Relaxed structures from a DFT study of the etch step (*O)2Si(CH3)2 + HF(g) + HF(g) → (*O)2SiF(CH3) + CH4(g) + HF(g) (HF replacing CH3, with a second HF as the proton's relay) on amorphous SiO2 with 4.1 Si-CH3 per nm²

They can include metastable forms, forms that only their symmetry keeps from distorting, and reference structures, such as a clean host or a free molecule. Many lattices were held, and may come from another functional. Learned potentials proposed many of the starting structures, and made any amorphous part.

A slab (6 C, 2 F, 26 H, 54 O and 29 Si atoms), relaxed in r2SCAN+rVV10 with the first 34 atoms held:
117
Lattice="12.0481 0 0 -0.1842 12.0409 0 0 0 27.5" pbc="T T F"
H 6.495 8.504 6
H 1.397 2.37 6.221
H 5.891 4.253 6.189
H 11.44 11.547 6.235
O 0.269 11.591 6.618
O 0.771 2.226 6.933
O 8.161 3.645 7.092
H 10.633 4.226 7.212
Si 6.606 3.958 7.436
Si 6.571 8.685 7.449
Si 0.771 0.764 7.654
O 7.192 10.182 7.743
H 2.94 4.14 7.884
Si 9.444 3.98 8.027
O 5.941 2.668 8.148
O 7.549 7.546 8.092
O 5.076 8.57 8.086
O 2.237 0.405 8.21
O 6.488 5.182 8.481
O 9.145 0.083 8.704
O 11.695 0.874 8.784
O 9.067 5.368 8.81
O 3.884 10.753 8.875
O 9.703 2.679 8.951
Si 7.654 6.183 8.968
Si 7.948 10.878 9
Si 3.326 0.06 9.347
Si 10.2 1.178 9.301
Si 4.285 9.267 9.312
O 8.806 9.659 9.647
O 2.968 8.441 9.835
O 6.863 11.426 10.101
O 5.329 9.28 10.562
O 2.308 11.819 10.685
Si 2.998 4.303 9.334
O 2.989 5.898 9.474
O 4.47 1.165 9.659
Si 5.358 2.519 9.669
O 4.368 3.746 9.988
O 1.78 3.626 10.169
O 7.335 6.454 10.529
Si 2.852 7.029 10.589
O 6.514 2.625 10.818
O 10.33 1.08 10.901
Si 9.225 9.492 11.203
O 1.419 6.818 11.327
O 10.704 10.055 11.435
O 11.708 3.265 11.578
O 4.148 7.025 11.579
Si 1.279 3.334 11.685
O 9.051 7.98 11.716
Si 7.102 11.456 11.712
O 9.02 3.14 11.822
Si 10.441 2.326 11.935
Si 4.983 8.395 11.915
Si 7.573 2.408 12.032
Si 7.713 7.092 11.96
Si 2.029 0.318 12.133
O 7.921 0.839 12.069
O 8.201 10.356 12.094
O 1.979 1.954 12.218
O 0.34 11.862 12.359
O 6.427 7.952 12.512
O 1.647 4.596 12.679
Si 11.457 10.616 12.749
O 5.878 11.219 12.74
Si 1.162 6.156 12.791
O 3.971 9.241 12.852
O 8.095 5.997 13.066
O 0.331 9.362 13.191
O 2.797 11.659 13.247
O 10.741 1.769 13.409
O 11.7 6.212 13.411
O 7.062 2.733 13.544
O 1.938 7.196 13.794
Si 3.387 10.304 13.934
O 10.411 11.193 13.864
H 10.424 4.321 14.162
H 8.961 3.43 14.305
Si 1.16 8.552 14.321
Si 5.997 11.192 14.405
Si 10.325 0.653 14.512
Si 8.565 5.813 14.621
H 7.099 9.072 14.684
H 8.318 10.343 14.686
O 8.763 0.97 14.848
C 9.509 4.242 14.751
O 6.212 0.675 14.922
Si 7.353 1.812 14.902
O 2.269 9.576 14.863
O 4.569 10.658 14.947
Si 11.362 6.619 14.988
O 9.743 6.951 15.029
C 7.318 10.085 15.03
H 6.284 5.44 15.376
O 0.051 8.035 15.378
H 6.756 7.122 15.619
C 7.102 6.087 15.703
H 0.365 0.686 15.785
H 9.774 3.991 15.778
H 0.044 4.369 15.765
C 11.352 0.807 16.024
H 7.308 10.082 16.124
C -0.03 5.374 16.181
H 9.38 7.919 16.224
H 11.218 1.781 16.502
C 7.143 2.751 16.465
H 6.141 3.189 16.491
H 0.973 5.699 16.472
H 7.865 3.536 16.671
H 11.086 0.034 16.75
H 7.313 5.884 16.754
H 11.406 5.334 17.086
F 9.185 8.301 17.09
H 7.195 2.022 17.28
H 9.273 6.902 17.924
F 9.354 5.993 18.167

A slab (6 C, 2 F, 26 H, 54 O and 29 Si atoms), relaxed in r2SCAN+rVV10 with the first 34 atoms held:
117
Lattice="12.0481 0 0 -0.1842 12.0409 0 0 0 27.5" pbc="T T F"
H 6.495 8.504 6
H 1.397 2.37 6.221
H 5.891 4.253 6.189
H 11.44 11.547 6.235
O 0.269 11.591 6.618
O 0.771 2.226 6.933
O 8.161 3.645 7.092
H 10.633 4.226 7.212
Si 6.606 3.958 7.436
Si 6.571 8.685 7.449
Si 0.771 0.764 7.654
O 7.192 10.182 7.743
H 2.94 4.14 7.884
Si 9.444 3.98 8.027
O 5.941 2.668 8.148
O 7.549 7.546 8.092
O 5.076 8.57 8.086
O 2.237 0.405 8.21
O 6.488 5.182 8.481
O 9.145 0.083 8.704
O 11.695 0.874 8.784
O 9.067 5.368 8.81
O 3.884 10.753 8.875
O 9.703 2.679 8.951
Si 7.654 6.183 8.968
Si 7.948 10.878 9
Si 3.326 0.06 9.347
Si 10.2 1.178 9.301
Si 4.285 9.267 9.312
O 8.806 9.659 9.647
O 2.968 8.441 9.835
O 6.863 11.426 10.101
O 5.329 9.28 10.562
O 2.308 11.819 10.685
Si 2.999 4.306 9.335
O 2.99 5.9 9.487
O 4.469 1.165 9.659
Si 5.356 2.518 9.667
O 4.369 3.747 9.989
O 1.778 3.626 10.164
O 7.33 6.452 10.528
Si 2.852 7.034 10.6
O 6.515 2.621 10.814
O 10.336 1.084 10.902
Si 9.234 9.491 11.2
O 1.42 6.823 11.34
O 10.714 10.05 11.432
O 11.706 3.277 11.575
O 4.147 7.034 11.592
Si 1.279 3.342 11.682
O 9.055 7.975 11.709
Si 7.109 11.45 11.713
O 9.019 3.144 11.822
Si 10.443 2.334 11.93
Si 7.697 7.117 11.947
Si 4.973 8.41 11.926
Si 7.575 2.398 12.023
Si 2.034 0.323 12.134
O 7.936 0.834 12.057
O 8.212 10.353 12.092
O 1.973 1.959 12.214
O 0.347 11.856 12.364
O 6.43 7.984 12.502
O 1.651 4.598 12.674
Si 11.463 10.61 12.75
Si 1.178 6.161 12.809
O 3.951 9.277 12.827
O 5.896 11.215 12.751
O 8.046 6.018 13.073
O 0.324 9.351 13.198
O 2.806 11.686 13.255
O 10.743 1.782 13.407
H 4.632 4.825 13.376
O 7.062 2.713 13.534
O 11.729 6.196 13.46
O 1.957 7.209 13.799
Si 3.392 10.322 13.936
O 10.412 11.198 13.855
H 4.05 3.384 14.249
H 8.883 3.476 14.262
H 10.419 4.261 14.267
Si 1.179 8.561 14.327
C 4.393 4.414 14.358
Si 6.011 11.174 14.417
Si 10.33 0.656 14.502
Si 8.652 5.858 14.558
H 8.319 10.277 14.658
C 9.452 4.235 14.772
H 3.617 5.024 14.819
H 7.059 9.043 14.817
O 6.232 0.658 14.941
O 8.773 0.979 14.852
Si 7.354 1.808 14.899
O 2.265 9.608 14.862
O 4.573 10.668 14.949
H 5.287 4.432 14.982
Si 11.355 6.66 15.017
O 9.752 6.977 14.982
F 5.059 7.466 15.15
C 7.328 10.074 15.059
H 5.791 6.902 15.263
O 0.083 8.049 15.402
F 7.402 6.088 15.545
H 0.379 0.682 15.765
H 9.609 3.958 15.814
H 11.96 4.395 15.883
C 11.368 0.814 16.009
H 7.357 10.163 16.149
C 11.932 5.417 16.258
C 7.146 2.789 16.444
H 7.355 3.853 16.366
H 11.246 1.795 16.477
H 0.9 5.695 16.554
H 11.101 0.051 16.745
H 6.106 2.678 16.762
H 7.777 2.37 17.233
H 11.316 5.437 17.162

A slab (6 C, 2 F, 26 H, 54 O and 29 Si atoms), relaxed in r2SCAN+rVV10 with the first 34 atoms held:
117
Lattice="12.0481 0 0 -0.1842 12.0409 0 0 0 27.5" pbc="T T F"
H 6.495 8.504 6
H 1.397 2.37 6.221
H 5.891 4.253 6.189
H 11.44 11.547 6.235
O 0.269 11.591 6.618
O 0.771 2.226 6.933
O 8.161 3.645 7.092
H 10.633 4.226 7.212
Si 6.606 3.958 7.436
Si 6.571 8.685 7.449
Si 0.771 0.764 7.654
O 7.192 10.182 7.743
H 2.94 4.14 7.884
Si 9.444 3.98 8.027
O 5.941 2.668 8.148
O 7.549 7.546 8.092
O 5.076 8.57 8.086
O 2.237 0.405 8.21
O 6.488 5.182 8.481
O 9.145 0.083 8.704
O 11.695 0.874 8.784
O 9.067 5.368 8.81
O 3.884 10.753 8.875
O 9.703 2.679 8.951
Si 7.654 6.183 8.968
Si 7.948 10.878 9
Si 3.326 0.06 9.347
Si 10.2 1.178 9.301
Si 4.285 9.267 9.312
O 8.806 9.659 9.647
O 2.968 8.441 9.835
O 6.863 11.426 10.101
O 5.329 9.28 10.562
O 2.308 11.819 10.685
Si 2.997 4.304 9.334
O 2.99 5.899 9.476
O 4.47 1.164 9.659
Si 5.357 2.519 9.667
O 4.365 3.745 9.988
O 1.777 3.628 10.168
O 7.334 6.457 10.528
Si 2.852 7.029 10.591
O 6.515 2.629 10.812
O 10.329 1.081 10.902
Si 9.224 9.497 11.205
O 1.418 6.818 11.326
O 10.701 10.064 11.44
O 11.708 3.265 11.58
O 4.148 7.025 11.583
Si 1.279 3.335 11.685
O 9.051 7.984 11.716
Si 7.099 11.458 11.712
O 9.018 3.143 11.82
Si 10.438 2.328 11.935
Si 4.983 8.396 11.916
Si 7.57 2.412 12.028
Si 7.714 7.095 11.959
Si 2.029 0.319 12.133
O 7.916 0.844 12.068
O 8.199 10.359 12.096
O 1.981 1.956 12.216
O 0.339 11.866 12.362
O 6.427 7.954 12.514
O 1.646 4.597 12.678
O 5.875 11.22 12.739
Si 1.159 6.157 12.79
Si 11.452 10.623 12.756
O 3.969 9.241 12.851
O 8.098 5.997 13.06
O 0.322 9.366 13.199
O 2.795 11.658 13.246
O 10.734 1.774 13.411
O 11.697 6.209 13.41
O 7.051 2.744 13.535
O 1.933 7.198 13.792
Si 3.384 10.302 13.934
O 10.409 11.203 13.872
H 10.41 4.318 14.169
H 8.945 3.432 14.313
Si 1.155 8.553 14.324
Si 5.989 11.202 14.403
Si 10.308 0.663 14.516
Si 8.556 5.817 14.619
H 7.106 9.094 14.702
H 8.316 10.373 14.706
O 8.742 0.977 14.838
C 9.493 4.244 14.758
O 6.189 0.69 14.91
Si 7.334 1.822 14.894
O 2.265 9.576 14.863
O 4.566 10.657 14.947
Si 11.357 6.615 14.988
O 9.739 6.95 15.028
C 7.316 10.111 15.043
H 6.258 5.473 15.337
O 0.048 8.029 15.38
H 6.753 7.143 15.61
C 7.082 6.102 15.685
H 0.326 0.723 15.827
H 9.757 3.995 15.786
H 0.025 4.361 15.765
C 11.308 0.833 16.044
H 7.295 10.115 16.137
C -0.038 5.368 16.179
H 9.375 7.918 16.221
H 11.153 1.808 16.514
C 7.119 2.759 16.458
H 6.124 3.212 16.475
H 0.971 5.684 16.461
H 7.851 3.531 16.678
H 7.276 5.883 16.737
H 11.035 0.061 16.769
H 11.405 5.335 17.089
F 9.174 8.298 17.087
H 7.15 2.023 17.268
H 9.256 6.89 17.903
F 9.341 5.977 18.129

A slab (6 C, 2 F, 26 H, 54 O and 29 Si atoms), relaxed in r2SCAN+rVV10 with the first 34 atoms held:
117
Lattice="12.0481 0 0 -0.1842 12.0409 0 0 0 27.5" pbc="T T F"
H 6.495 8.504 6
H 1.397 2.37 6.221
H 5.891 4.253 6.189
H 11.44 11.547 6.235
O 0.269 11.591 6.618
O 0.771 2.226 6.933
O 8.161 3.645 7.092
H 10.633 4.226 7.212
Si 6.606 3.958 7.436
Si 6.571 8.685 7.449
Si 0.771 0.764 7.654
O 7.192 10.182 7.743
H 2.94 4.14 7.884
Si 9.444 3.98 8.027
O 5.941 2.668 8.148
O 7.549 7.546 8.092
O 5.076 8.57 8.086
O 2.237 0.405 8.21
O 6.488 5.182 8.481
O 9.145 0.083 8.704
O 11.695 0.874 8.784
O 9.067 5.368 8.81
O 3.884 10.753 8.875
O 9.703 2.679 8.951
Si 7.654 6.183 8.968
Si 7.948 10.878 9
Si 3.326 0.06 9.347
Si 10.2 1.178 9.301
Si 4.285 9.267 9.312
O 8.806 9.659 9.647
O 2.968 8.441 9.835
O 6.863 11.426 10.101
O 5.329 9.28 10.562
O 2.308 11.819 10.685
Si 2.997 4.303 9.335
O 2.986 5.898 9.477
O 4.47 1.165 9.659
Si 5.357 2.519 9.668
O 4.367 3.746 9.988
O 1.779 3.626 10.17
O 7.334 6.457 10.527
Si 2.851 7.029 10.592
O 6.515 2.628 10.815
O 10.33 1.082 10.902
Si 9.225 9.496 11.204
O 1.419 6.819 11.332
O 10.703 10.062 11.437
O 11.709 3.265 11.582
O 4.148 7.025 11.582
Si 1.28 3.335 11.687
O 9.052 7.983 11.714
Si 7.1 11.458 11.712
O 9.019 3.142 11.823
Si 10.44 2.328 11.937
Si 4.984 8.394 11.916
Si 7.571 2.411 12.03
Si 7.716 7.094 11.957
Si 2.03 0.319 12.134
O 7.918 0.842 12.069
O 8.2 10.358 12.094
O 1.981 1.955 12.218
O 0.34 11.865 12.363
O 6.428 7.952 12.513
O 1.648 4.596 12.68
O 5.875 11.22 12.738
Si 1.161 6.156 12.796
Si 11.454 10.621 12.752
O 3.971 9.24 12.851
O 8.105 5.994 13.055
O 0.325 9.364 13.195
O 2.799 11.659 13.246
O 10.736 1.772 13.413
O 11.701 6.205 13.422
O 7.054 2.74 13.538
O 1.935 7.199 13.797
Si 3.386 10.303 13.934
O 10.407 11.199 13.866
H 10.414 4.318 14.186
H 8.947 3.434 14.321
Si 1.156 8.554 14.324
Si 5.994 11.198 14.403
Si 10.313 0.658 14.515
Si 8.557 5.82 14.617
H 7.106 9.086 14.686
H 8.318 10.362 14.688
O 8.75 0.977 14.846
C 9.493 4.246 14.769
O 6.198 0.683 14.915
Si 7.34 1.819 14.899
O 2.266 9.578 14.863
O 4.569 10.655 14.946
Si 11.356 6.621 14.996
O 9.737 6.956 15.027
C 7.32 10.101 15.032
H 6.255 5.475 15.316
O 0.048 8.036 15.381
H 6.742 7.148 15.58
C 7.074 6.11 15.669
H 0.34 0.691 15.812
H 9.748 4 15.799
H 0.019 4.374 15.801
C 11.325 0.811 16.037
H 7.307 10.099 16.125
C -0.05 5.385 16.205
H 9.367 7.926 16.214
H 11.184 1.784 16.515
C 7.117 2.759 16.46
H 6.113 3.193 16.477
H 0.953 5.705 16.499
H 7.835 3.546 16.672
H 7.257 5.9 16.724
H 11.05 0.038 16.76
H 11.38 5.358 17.107
F 9.162 8.31 17.078
H 7.165 2.03 17.275
H 9.214 6.906 17.901
F 9.285 5.993 18.134

A slab (6 C, 2 F, 26 H, 54 O and 29 Si atoms), relaxed in r2SCAN+rVV10 with the first 34 atoms held:
117
Lattice="12.0481 0 0 -0.1842 12.0409 0 0 0 27.5" pbc="T T F"
H 6.495 8.504 6
H 1.397 2.37 6.221
H 5.891 4.253 6.189
H 11.44 11.547 6.235
O 0.269 11.591 6.618
O 0.771 2.226 6.933
O 8.161 3.645 7.092
H 10.633 4.226 7.212
Si 6.606 3.958 7.436
Si 6.571 8.685 7.449
Si 0.771 0.764 7.654
O 7.192 10.182 7.743
H 2.94 4.14 7.884
Si 9.444 3.98 8.027
O 5.941 2.668 8.148
O 7.549 7.546 8.092
O 5.076 8.57 8.086
O 2.237 0.405 8.21
O 6.488 5.182 8.481
O 9.145 0.083 8.704
O 11.695 0.874 8.784
O 9.067 5.368 8.81
O 3.884 10.753 8.875
O 9.703 2.679 8.951
Si 7.654 6.183 8.968
Si 7.948 10.878 9
Si 3.326 0.06 9.347
Si 10.2 1.178 9.301
Si 4.285 9.267 9.312
O 8.806 9.659 9.647
O 2.968 8.441 9.835
O 6.863 11.426 10.101
O 5.329 9.28 10.562
O 2.308 11.819 10.685
Si 2.999 4.307 9.335
O 2.989 5.901 9.479
O 4.467 1.165 9.656
Si 5.353 2.517 9.664
O 4.37 3.747 9.988
O 1.783 3.627 10.17
O 7.334 6.45 10.53
Si 2.848 7.031 10.596
O 6.508 2.599 10.816
O 10.338 1.091 10.901
Si 9.226 9.483 11.204
O 1.418 6.815 11.336
O 10.7 10.058 11.447
O 11.714 3.278 11.586
O 4.147 7.028 11.583
Si 1.287 3.345 11.69
O 9.052 7.97 11.709
Si 7.11 11.453 11.71
O 9.008 3.158 11.773
Si 10.43 2.356 11.912
Si 4.985 8.396 11.916
Si 7.583 2.399 12.011
Si 7.712 7.085 11.966
Si 2.028 0.321 12.133
O 7.945 0.831 12.085
O 8.199 10.346 12.094
O 1.978 1.957 12.218
O 0.334 11.873 12.372
O 6.429 7.959 12.51
O 1.666 4.601 12.682
O 5.882 11.224 12.733
Si 1.174 6.163 12.811
Si 11.448 10.625 12.761
O 3.979 9.251 12.851
O 8.073 5.996 13.081
O 0.317 9.379 13.225
O 2.799 11.666 13.245
O 10.659 1.812 13.402
O 7.089 2.724 13.528
O 11.73 6.202 13.457
O 1.962 7.22 13.787
Si 3.391 10.311 13.934
O 10.388 11.229 13.858
H 10.395 4.323 14.241
H 8.895 3.493 14.286
Si 1.167 8.557 14.336
Si 6.011 11.182 14.394
Si 10.364 0.688 14.516
Si 8.572 5.872 14.645
H 7.156 9.076 14.662
H 8.34 10.368 14.708
C 9.454 4.261 14.793
O 6.262 0.664 14.911
Si 7.343 1.851 14.909
O 2.276 9.59 14.866
O 4.579 10.673 14.941
O 8.808 1.015 15.029
Si 11.33 6.645 15.022
O 9.743 6.984 14.994
C 7.337 10.089 15.026
H 6.271 5.549 15.442
O 0.083 8.031 15.406
H 0.493 0.78 15.561
H 6.794 7.22 15.641
C 7.114 6.18 15.733
H 9.673 3.952 15.816
H 0.04 4.405 15.802
C 11.514 0.853 15.934
H 7.298 10.074 16.12
C 11.922 5.388 16.246
H 6.041 3.346 16.266
H 11.401 1.812 16.446
C 6.995 2.833 16.416
H 8.818 0.611 16.602
H 11.373 0.056 16.668
H 7.744 3.561 16.71
H 0.822 5.737 16.663
H 7.34 5.995 16.786
H 11.226 5.257 17.079
H 6.857 2.134 17.246
F 8.861 0.501 17.557
H 9.462 1.985 18.011
F 9.803 2.862 18.058

A slab (6 C, 2 F, 26 H, 54 O and 29 Si atoms), relaxed in r2SCAN+rVV10 with the first 34 atoms held:
117
Lattice="12.0481 0 0 -0.1842 12.0409 0 0 0 27.5" pbc="T T F"
H 6.495 8.504 6
H 1.397 2.37 6.221
H 5.891 4.253 6.189
H 11.44 11.547 6.235
O 0.269 11.591 6.618
O 0.771 2.226 6.933
O 8.161 3.645 7.092
H 10.633 4.226 7.212
Si 6.606 3.958 7.436
Si 6.571 8.685 7.449
Si 0.771 0.764 7.654
O 7.192 10.182 7.743
H 2.94 4.14 7.884
Si 9.444 3.98 8.027
O 5.941 2.668 8.148
O 7.549 7.546 8.092
O 5.076 8.57 8.086
O 2.237 0.405 8.21
O 6.488 5.182 8.481
O 9.145 0.083 8.704
O 11.695 0.874 8.784
O 9.067 5.368 8.81
O 3.884 10.753 8.875
O 9.703 2.679 8.951
Si 7.654 6.183 8.968
Si 7.948 10.878 9
Si 3.326 0.06 9.347
Si 10.2 1.178 9.301
Si 4.285 9.267 9.312
O 8.806 9.659 9.647
O 2.968 8.441 9.835
O 6.863 11.426 10.101
O 5.329 9.28 10.562
O 2.308 11.819 10.685
Si 2.997 4.303 9.334
O 2.988 5.898 9.477
O 4.47 1.164 9.659
Si 5.357 2.519 9.668
O 4.366 3.745 9.988
O 1.778 3.627 10.17
O 7.334 6.456 10.528
Si 2.852 7.029 10.592
O 6.516 2.628 10.815
O 10.331 1.081 10.902
Si 9.225 9.496 11.203
O 1.419 6.818 11.33
O 10.704 10.061 11.436
O 11.71 3.265 11.584
O 4.149 7.025 11.582
Si 1.281 3.335 11.687
O 9.053 7.983 11.714
Si 7.101 11.457 11.712
O 9.021 3.141 11.822
Si 10.44 2.326 11.937
Si 4.985 8.395 11.916
Si 7.572 2.411 12.029
Si 7.717 7.094 11.958
Si 2.03 0.319 12.133
O 7.919 0.842 12.067
O 8.201 10.358 12.095
O 1.982 1.955 12.217
O 0.341 11.863 12.364
O 6.43 7.952 12.513
O 1.65 4.596 12.68
O 5.878 11.22 12.741
Si 1.163 6.156 12.794
Si 11.455 10.619 12.752
O 3.973 9.241 12.852
O 8.107 5.995 13.057
O 0.326 9.362 13.194
O 2.8 11.659 13.245
O 10.737 1.768 13.412
O 11.704 6.204 13.422
O 7.057 2.739 13.538
O 1.938 7.198 13.795
Si 3.387 10.304 13.934
O 10.409 11.194 13.867
H 10.42 4.317 14.174
H 8.955 3.43 14.316
Si 1.158 8.554 14.322
Si 5.994 11.199 14.406
Si 10.313 0.653 14.514
Si 8.563 5.815 14.617
H 7.105 9.087 14.69
H 8.318 10.363 14.706
O 8.75 0.972 14.842
C 9.502 4.243 14.761
O 6.198 0.685 14.915
Si 7.343 1.818 14.898
O 2.267 9.579 14.862
O 4.568 10.658 14.947
Si 11.361 6.619 14.997
O 9.742 6.95 15.03
C 7.317 10.101 15.041
H 6.261 5.472 15.314
O 0.051 8.034 15.381
H 6.758 7.138 15.602
C 7.084 6.096 15.675
H 0.336 0.686 15.818
H 9.761 3.997 15.79
H 0.006 4.368 15.809
C 11.32 0.806 16.04
H 7.294 10.096 16.134
C -0.039 5.383 16.203
H 9.388 7.901 16.232
H 11.177 1.779 16.518
C 7.131 2.759 16.459
H 6.148 3.236 16.465
H 0.976 5.691 16.47
H 7.879 3.512 16.688
H 7.266 5.871 16.727
H 11.042 0.032 16.761
H 11.413 5.375 17.119
F 9.2 8.277 17.103
H 7.135 2.024 17.271
H 9.239 6.878 17.935
F 9.289 5.968 18.185

A slab (5 C, 1 F, 21 H, 54 O and 29 Si atoms), relaxed in r2SCAN+rVV10 with the first 34 atoms held:
110
Lattice="12.0481 0 0 -0.1842 12.0409 0 0 0 27.5" pbc="T T F"
H 6.495 8.504 6
H 1.397 2.37 6.221
H 5.891 4.253 6.189
H 11.44 11.547 6.235
O 0.269 11.591 6.618
O 0.771 2.226 6.933
O 8.161 3.645 7.092
H 10.633 4.226 7.212
Si 6.606 3.958 7.436
Si 6.571 8.685 7.449
Si 0.771 0.764 7.654
O 7.192 10.182 7.743
H 2.94 4.14 7.884
Si 9.444 3.98 8.027
O 5.941 2.668 8.148
O 7.549 7.546 8.092
O 5.076 8.57 8.086
O 2.237 0.405 8.21
O 6.488 5.182 8.481
O 9.145 0.083 8.704
O 11.695 0.874 8.784
O 9.067 5.368 8.81
O 3.884 10.753 8.875
O 9.703 2.679 8.951
Si 7.654 6.183 8.968
Si 7.948 10.878 9
Si 3.326 0.06 9.347
Si 10.2 1.178 9.301
Si 4.285 9.267 9.312
O 8.806 9.659 9.647
O 2.968 8.441 9.835
O 6.863 11.426 10.101
O 5.329 9.28 10.562
O 2.308 11.819 10.685
Si 3.014 4.295 9.328
O 3.014 5.892 9.462
O 4.472 1.163 9.66
Si 5.366 2.515 9.672
O 4.382 3.746 9.99
O 1.799 3.597 10.147
O 7.297 6.465 10.513
Si 2.853 7.021 10.573
O 6.52 2.623 10.822
O 10.329 1.094 10.905
Si 9.194 9.481 11.214
O 1.406 6.796 11.275
O 11.717 3.278 11.535
O 10.677 10.017 11.472
O 4.133 7.03 11.583
Si 1.286 3.316 11.66
O 9.01 7.967 11.729
Si 7.092 11.478 11.715
O 9.025 3.169 11.794
Si 10.443 2.361 11.921
Si 7.668 7.085 11.947
Si 4.966 8.4 11.918
Si 7.589 2.431 12.035
Si 1.996 0.294 12.128
O 7.925 0.855 12.081
O 8.17 10.353 12.098
O 1.953 1.929 12.216
O 0.309 11.827 12.33
O 6.403 7.952 12.525
O 1.683 4.576 12.639
Si 1.153 6.122 12.732
O 5.853 11.267 12.736
Si 11.421 10.605 12.778
O 3.974 9.246 12.872
O 7.998 5.933 13.016
O 11.683 6.138 13.315
O 0.255 9.351 13.295
O 2.723 11.617 13.263
O 10.745 1.84 13.409
O 7.099 2.784 13.545
O 1.92 7.165 13.734
O 10.387 11.242 13.868
Si 3.345 10.28 13.956
Si 1.123 8.471 14.342
Si 5.953 11.257 14.401
Si 10.343 0.711 14.504
Si 8.449 5.788 14.561
F 9.063 4.318 14.702
H 7.052 9.124 14.682
H 8.264 10.4 14.731
O 6.228 0.74 14.915
O 8.79 1.015 14.865
Si 7.392 1.868 14.897
Si 11.291 6.465 14.895
O 9.694 6.77 14.925
O 2.254 9.492 14.879
O 4.518 10.728 14.947
C 7.256 10.134 15.043
H 6.181 5.448 15.387
O 0.048 7.824 15.375
H 11.396 4.115 15.559
H 6.717 7.115 15.611
H 0.42 0.765 15.72
C 7.03 6.069 15.682
C 11.411 0.86 15.992
H 0.822 4.983 16.021
C 11.78 5.052 15.967
H 7.21 10.127 16.137
H 11.275 1.823 16.49
C 7.247 2.777 16.487
H 6.322 3.355 16.539
H 11.183 0.07 16.712
H 8.089 3.434 16.697
H 7.273 5.862 16.726
H 11.402 5.172 16.986
H 7.2 2.017 17.274

A slab (5 C, 1 F, 21 H, 54 O and 29 Si atoms), relaxed in r2SCAN+rVV10 with the first 34 atoms held:
110
Lattice="12.0481 0 0 -0.1842 12.0409 0 0 0 27.5" pbc="T T F"
H 6.495 8.504 6
H 1.397 2.37 6.221
H 5.891 4.253 6.189
H 11.44 11.547 6.235
O 0.269 11.591 6.618
O 0.771 2.226 6.933
O 8.161 3.645 7.092
H 10.633 4.226 7.212
Si 6.606 3.958 7.436
Si 6.571 8.685 7.449
Si 0.771 0.764 7.654
O 7.192 10.182 7.743
H 2.94 4.14 7.884
Si 9.444 3.98 8.027
O 5.941 2.668 8.148
O 7.549 7.546 8.092
O 5.076 8.57 8.086
O 2.237 0.405 8.21
O 6.488 5.182 8.481
O 9.145 0.083 8.704
O 11.695 0.874 8.784
O 9.067 5.368 8.81
O 3.884 10.753 8.875
O 9.703 2.679 8.951
Si 7.654 6.183 8.968
Si 7.948 10.878 9
Si 3.326 0.06 9.347
Si 10.2 1.178 9.301
Si 4.285 9.267 9.312
O 8.806 9.659 9.647
O 2.968 8.441 9.835
O 6.863 11.426 10.101
O 5.329 9.28 10.562
O 2.308 11.819 10.685
Si 3.012 4.295 9.328
O 3.012 5.892 9.459
O 4.472 1.163 9.66
Si 5.365 2.516 9.671
O 4.38 3.746 9.99
O 1.797 3.596 10.147
O 7.299 6.465 10.514
Si 2.853 7.02 10.571
O 6.522 2.628 10.818
O 10.33 1.096 10.905
Si 9.195 9.483 11.214
O 1.407 6.793 11.275
O 11.72 3.276 11.544
O 10.679 10.02 11.473
O 4.135 7.027 11.58
Si 1.289 3.314 11.663
O 9.011 7.969 11.731
Si 7.092 11.478 11.715
O 9.026 3.168 11.799
Si 10.444 2.359 11.926
Si 7.669 7.085 11.949
Si 4.966 8.398 11.916
Si 7.587 2.433 12.032
Si 2 0.293 12.13
O 7.922 0.857 12.077
O 8.172 10.356 12.098
O 1.958 1.928 12.217
O 0.313 11.826 12.335
O 6.403 7.951 12.525
O 1.691 4.574 12.639
Si 1.159 6.119 12.734
O 5.853 11.264 12.734
Si 11.423 10.604 12.78
O 3.97 9.242 12.867
O 7.999 5.935 13.02
O 11.691 6.129 13.323
O 0.254 9.348 13.295
O 2.73 11.616 13.263
O 10.745 1.834 13.414
O 7.088 2.785 13.541
O 1.923 7.167 13.733
O 10.39 11.239 13.872
Si 3.347 10.277 13.955
Si 1.126 8.472 14.342
Si 5.955 11.253 14.398
Si 10.327 0.707 14.504
Si 8.46 5.778 14.561
F 9.074 4.307 14.689
H 7.067 9.128 14.665
H 8.272 10.409 14.727
O 8.769 1.007 14.844
O 6.211 0.739 14.911
Si 7.377 1.865 14.889
Si 11.303 6.46 14.902
O 9.704 6.759 14.931
O 2.254 9.494 14.878
O 4.526 10.712 14.946
C 7.265 10.136 15.036
H 6.203 5.421 15.408
O 0.053 7.825 15.377
H 11.39 4.12 15.617
H 6.726 7.091 15.628
C 7.049 6.049 15.694
H 0.366 0.773 15.783
C 11.351 0.863 16.021
H 0.844 4.974 16.007
C 11.802 5.061 15.986
H 7.219 10.117 16.129
H 11.192 1.825 16.513
C 7.247 2.767 16.484
H 6.323 3.346 16.546
H 11.102 0.072 16.734
H 8.091 3.422 16.691
H 7.306 5.842 16.735
H 11.461 5.214 17.014
H 7.205 2.003 17.266
